Relaxed structures from a DFT study of C on As's site next to interstitial H in InGaAs2 (P-4m2); In and Ga in alternate (001) planes (the real alloy is mostly random)

They can include metastable forms, forms that only their symmetry keeps from distorting, and reference structures, such as a clean host or a free molecule. Many lattices were held, and may come from another functional. Learned potentials proposed many of the starting structures, and made any amorphous part.

A supercell with the defect (107 As, 1 C, 54 Ga, 1 H and 54 In atoms), relaxed in r2SCAN:
217
Lattice="12.459 -12.459 0 12.459 12.459 0 0 0 17.7673" pbc="T T T"
In 8.305 -4.168 0.004
In 12.457 -4.215 0.009
In 20.764 -4.133 0.004
In 12.45 -0.02 0.004
In 12.45 4.177 0.003
In 12.456 8.37 0.009
In 12.339 -12.196 0.166
In 12.341 -8.569 0.17
C 12.085 -10.383 1.43
As 12.46 -6.317 1.589
As 8.319 -6.243 1.605
As 16.63 -6.218 1.607
As 4.171 -2.083 1.606
As 8.314 -2.082 1.606
As 12.46 -2.111 1.599
As 16.615 -2.073 1.608
As 20.778 -2.058 1.606
As 4.281 2.078 1.564
As 8.357 2.078 1.596
As 12.475 2.079 1.596
As 16.615 2.08 1.603
As 20.742 2.08 1.574
As 8.314 6.24 1.607
As 16.614 6.231 1.607
As 12.46 6.267 1.599
As 12.458 10.473 1.59
H 12.962 -10.392 2.109
Ga 10.511 -10.387 2.667
Ga 14.541 -6.219 2.919
Ga 18.696 2.074 2.949
Ga 14.54 10.367 2.917
Ga 6.242 -6.238 2.95
Ga 10.404 -6.249 2.969
Ga 6.246 -2.086 2.964
Ga 10.392 -2.087 2.96
Ga 14.535 -2.085 2.955
Ga 18.701 -2.074 2.951
Ga 6.328 2.073 2.981
Ga 10.418 2.073 2.967
Ga 14.545 2.073 2.956
Ga 6.247 6.233 2.965
Ga 10.391 6.232 2.961
Ga 14.535 6.232 2.955
Ga 10.404 10.395 2.97
Ga 2.585 2.076 3.266
As 10.405 -8.379 4.222
As 22.866 0.066 4.222
As 14.55 -8.278 4.343
As 6.238 -4.161 4.313
As 10.381 -4.163 4.311
As 14.532 -4.165 4.309
As 18.697 -4.149 4.314
As 2.09 -0.03 4.339
As 6.254 -0.007 4.325
As 10.398 -0.006 4.316
As 14.544 -0.006 4.311
As 18.699 0 4.308
As 18.699 4.149 4.307
As 6.254 4.155 4.325
As 10.398 4.155 4.316
As 14.543 4.155 4.311
As 10.381 8.309 4.311
As 14.531 8.314 4.308
In 8.35 -8.327 5.87
In 12.411 -8.331 5.906
In 4.155 -4.154 5.907
In 8.312 -4.162 5.926
In 12.454 -4.156 5.916
In 16.614 -4.146 5.908
In 20.771 -4.139 5.926
In 8.332 -0.004 5.937
In 12.474 -0.003 5.926
In 16.626 0.002 5.915
In 20.81 0.025 5.87
In 24.872 0.031 5.906
In 8.331 4.163 5.937
In 12.474 4.161 5.927
In 16.625 4.158 5.914
In 12.454 8.315 5.916
In 4.196 -0.013 5.959
In 4.198 4.172 5.961
As 12.459 -10.38 7.54
As 8.315 -6.255 7.508
As 12.458 -6.243 7.51
As 16.617 -6.206 7.544
As 4.158 -2.094 7.542
As 8.312 -2.085 7.537
As 12.463 -2.084 7.53
As 16.613 -2.075 7.526
As 20.774 -2.047 7.508
As 4.161 2.079 7.544
As 8.312 2.079 7.538
As 12.461 2.079 7.53
As 16.613 2.08 7.523
As 20.772 2.079 7.511
As 8.311 6.242 7.537
As 12.462 6.242 7.53
As 16.612 6.235 7.524
As 12.458 10.403 7.51
Ga 6.235 -6.237 8.871
Ga 10.383 -6.241 8.873
Ga 14.525 -6.243 8.882
Ga 2.066 -2.068 8.881
Ga 6.239 -2.084 8.898
Ga 10.389 -2.088 8.89
Ga 14.538 -2.086 8.884
Ga 18.695 -2.074 8.872
Ga 22.842 -2.07 8.873
Ga 2.078 2.074 8.894
Ga 6.239 2.074 8.902
Ga 10.389 2.073 8.89
Ga 14.538 2.073 8.881
Ga 18.694 2.074 8.869
Ga 22.832 2.074 8.885
Ga 6.239 6.232 8.9
Ga 10.388 6.235 8.89
Ga 14.538 6.233 8.883
As 10.383 -8.309 10.238
As 14.53 -8.311 10.246
As 6.225 -4.162 10.246
As 10.384 -4.167 10.239
As 14.531 -4.166 10.237
As 18.684 -4.147 10.247
As 2.072 0.001 10.245
As 10.383 -0.006 10.241
As 14.532 -0.005 10.234
As 18.687 0 10.228
As 22.842 0 10.238
As 10.383 4.154 10.24
As 14.533 4.154 10.234
As 18.687 4.151 10.228
As 10.385 8.317 10.238
As 14.53 8.316 10.235
As 6.226 -0.005 10.253
As 6.227 4.154 10.255
In 8.3 -8.302 11.839
In 8.307 -4.162 11.85
In 20.768 -4.139 11.85
In 12.459 -0.001 11.848
In 16.61 -0.003 11.838
In 20.759 0.001 11.839
In 12.46 4.161 11.848
In 16.609 4.162 11.838
In 12.452 -12.44 11.858
In 12.451 -8.318 11.859
In 16.603 -8.306 11.863
In 12.458 -4.167 11.853
In 16.598 -4.176 11.858
In 4.138 -4.125 11.857
In 4.145 0.007 11.863
In 8.309 -0.001 11.855
In 8.31 4.16 11.855
In 12.458 8.326 11.853
As 16.601 -2.084 13.445
As 16.597 2.08 13.441
As 20.749 2.08 13.441
As 16.601 6.243 13.444
As 12.451 -10.379 13.479
As 8.308 -6.235 13.459
As 12.454 -6.239 13.464
As 16.582 -6.245 13.489
As 4.123 -2.055 13.487
As 8.301 -2.081 13.457
As 12.452 -2.082 13.452
As 20.766 -2.066 13.458
As 4.131 2.08 13.474
As 8.299 2.079 13.459
As 12.45 2.08 13.452
As 8.301 6.24 13.457
As 12.453 6.242 13.452
As 12.453 10.399 13.463
Ga 10.383 -6.25 14.822
Ga 18.679 -6.233 14.808
Ga 6.221 -2.079 14.807
Ga 10.38 -2.09 14.812
Ga 14.528 -2.09 14.806
Ga 18.679 -2.083 14.795
Ga 22.841 -2.061 14.822
Ga 6.216 2.073 14.805
Ga 10.377 2.073 14.811
Ga 14.525 2.074 14.804
Ga 18.673 2.074 14.793
Ga 22.811 2.075 14.814
Ga 10.379 6.238 14.812
Ga 14.528 6.238 14.806
Ga 18.679 6.231 14.794
Ga 14.524 -10.385 14.853
Ga 14.499 -6.276 14.862
Ga 2.041 -2.036 14.86
As 18.659 -0.007 16.142
As 18.659 4.156 16.141
As 10.383 -8.319 16.176
As 6.231 -4.156 16.158
As 10.383 -4.166 16.166
As 14.528 -4.167 16.166
As 18.689 -4.154 16.158
As 6.215 0 16.163
As 10.374 -0.008 16.16
As 14.521 -0.008 16.157
As 22.839 0.011 16.174
As 6.215 4.15 16.163
As 10.374 4.156 16.16
As 14.521 4.157 16.157
As 10.382 8.316 16.166
As 14.527 8.316 16.166
As 14.429 -8.347 16.255
As 1.97 0.037 16.254
In 16.578 -8.269 17.745
In 4.118 -0.033 17.745
In 20.736 0.008 17.737
In 20.736 4.151 17.736
In 16.612 -4.14 17.759
In 8.296 -0.009 17.765
In 16.596 0.002 17.763
In 8.296 4.167 17.765
In 16.596 4.156 17.762
In 16.611 8.298 17.758
